Relaxed crystal structures

LiY(BH4)4 (P-42m), relaxed in r2SCAN+rVV10:
{"group": "P-42m", "cell": {"a": 6.127, "c": 5.538}, "sites": [["Li", "1a", 0, 0, 0], ["Y", "1d", 0.5, 0.5, 0], ["B", "4n", 0.2517, 0.2517, 0.2197], ["H", "4n", 0.131, 0.131, 0.3258], ["H", "4n", 0.2344, 0.2344, 0.9974], ["H", "8o", 0.2131, 0.4442, 0.2665]]}

Mg(BH4)2 (P42nm), relaxed in r2SCAN+rVV10:
{"group": "P4_2nm", "cell": {"a": 5.767, "c": 5.567}, "sites": [["Mg", "2a", 0, 0, 0], ["B", "4c", 0.264, 0.264, 0.2371], ["H", "4c", 0.1247, 0.1247, 0.3167], ["H", "4c", 0.2734, 0.2734, 1.021], ["H", "8d", 0.4536, 0.2011, 0.3092]]}

Ca(BH4)2 (P42/m), relaxed in r2SCAN+rVV10:
{"group": "P4_2/m", "cell": {"a": 6.604, "c": 4.354}, "sites": [["Ca", "2c", 0, 0.5, 0], ["B", "4j", 0.314, 0.2258, 0], ["H", "4j", 0.3322, 0.4087, 0], ["H", "4j", 0.487, 0.164, 0], ["H", "8k", 0.2214, 0.1677, 0.2271]]}

Mg(BH4)2 (P-4n2), relaxed in r2SCAN+rVV10:
{"group": "P-4n2", "cell": {"a": 5.522, "c": 5.911}, "sites": [["Mg", "2a", 0, 0, 0], ["B", "4f", 0.2497, 0.2503, 0.25], ["H", "8i", 0.0352, 0.2195, 0.2868], ["H", "8i", 0.1401, 0.672, 0.9136]]}

LiAl(BH4)4 (P-4), relaxed in r2SCAN+rVV10:
{"group": "P-4", "cell": {"a": 5.377, "c": 5.922}, "sites": [["Al", "1a", 0, 0, 0], ["Li", "1d", 0.5, 0.5, 0.5], ["B", "4h", 0.2269, 0.2308, 0.2402], ["H", "4h", 0.3092, 0.0683, 0.1114], ["H", "4h", -0.0017, 0.228, 0.2467], ["H", "4h", 0.2997, 0.1698, 0.4245], ["H", "4h", 0.294, 0.4287, 0.1679]]}

MgBe(BH4)4 (P-4), relaxed in r2SCAN+rVV10:
{"group": "P-4", "cell": {"a": 5.23, "c": 5.707}, "sites": [["Be", "1a", 0, 0, 0], ["Mg", "1d", 0.5, 0.5, 0.5], ["B", "4h", 0.2263, 0.2338, 0.2394], ["H", "4h", 0.292, 0.084, 0.0848], ["H", "4h", 0.0005, 0.2281, 0.2787], ["H", "4h", 0.3387, 0.1573, 0.4135], ["H", "4h", 0.2876, 0.4464, 0.1758]]}

MgBe(BH4)4 (P-4), relaxed in r2SCAN:
{"group": "P-4", "cell": {"a": 5.262, "c": 5.722}, "sites": [["Be", "1a", 0, 0, 0], ["Mg", "1d", 0.5, 0.5, 0.5], ["B", "4h", 0.2258, 0.2342, 0.2394], ["H", "4h", 0.2892, 0.0855, 0.0843], ["H", "4h", 0.0021, 0.2282, 0.2806], ["H", "4h", 0.34, 0.1584, 0.4115], ["H", "4h", 0.2864, 0.4453, 0.1757]]}

LiAl(BH4)4 (I-4), relaxed in r2SCAN+rVV10:
{"group": "I-4", "cell": {"a": 5.643, "c": 12.108}, "sites": [["Al", "2a", 0, 0, 0], ["Li", "2c", 0, 0.5, 0.25], ["B", "8g", 0.1902, 0.2283, 0.1236], ["H", "8g", 0.2688, 0.0378, 0.0903], ["H", "8g", 0.987, 0.266, 0.0884], ["H", "8g", 0.1708, 0.2005, 0.222], ["H", "8g", 0.3141, 0.3857, 0.0906]]}

CaBe(BH4)4 (P-4), relaxed in r2SCAN+rVV10:
{"group": "P-4", "cell": {"a": 5.379, "c": 6.17}, "sites": [["Be", "1a", 0, 0, 0], ["Ca", "1d", 0.5, 0.5, 0.5], ["B", "4h", 0.2144, 0.2153, 0.2295], ["H", "4h", 0.2728, 0.0623, 0.0899], ["H", "4h", 0.9931, 0.2373, 0.2547], ["H", "4h", 0.3049, 0.1324, 0.3956], ["H", "4h", 0.3027, 0.4118, 0.1693]]}
